Relaxed structures from a DFT study of gaseous SbOF; name: fluorooxoantimony

They can include metastable forms and fragments. An ion may have rearranged or come apart. Learned potentials proposed many of the starting structures.

The neutral form of SbOF (1 F, 1 O and 1 Sb atoms, singlet), relaxed in ωB97X-D3(BJ):
3
pbc="F F F"
Sb 0.284 0.65 0.291
O -1.347 0.003 0.588
F 1.063 -0.653 -0.879

The cation of SbOF (1 F, 1 O and 1 Sb atoms, charge +1, doublet), relaxed in ωB97X-D3(BJ):
3
pbc="F F F"
Sb 0.39 0.696 0.323
O -1.354 -0.07 0.505
F 0.963 -0.627 -0.828

The anion of SbOF (1 F, 1 O and 1 Sb atoms, charge -1, doublet), relaxed in ωB97X-D3(BJ):
3
pbc="F F F"
Sb 0.308 0.676 0.303
O -1.386 0.036 0.626
F 1.078 -0.712 -0.929
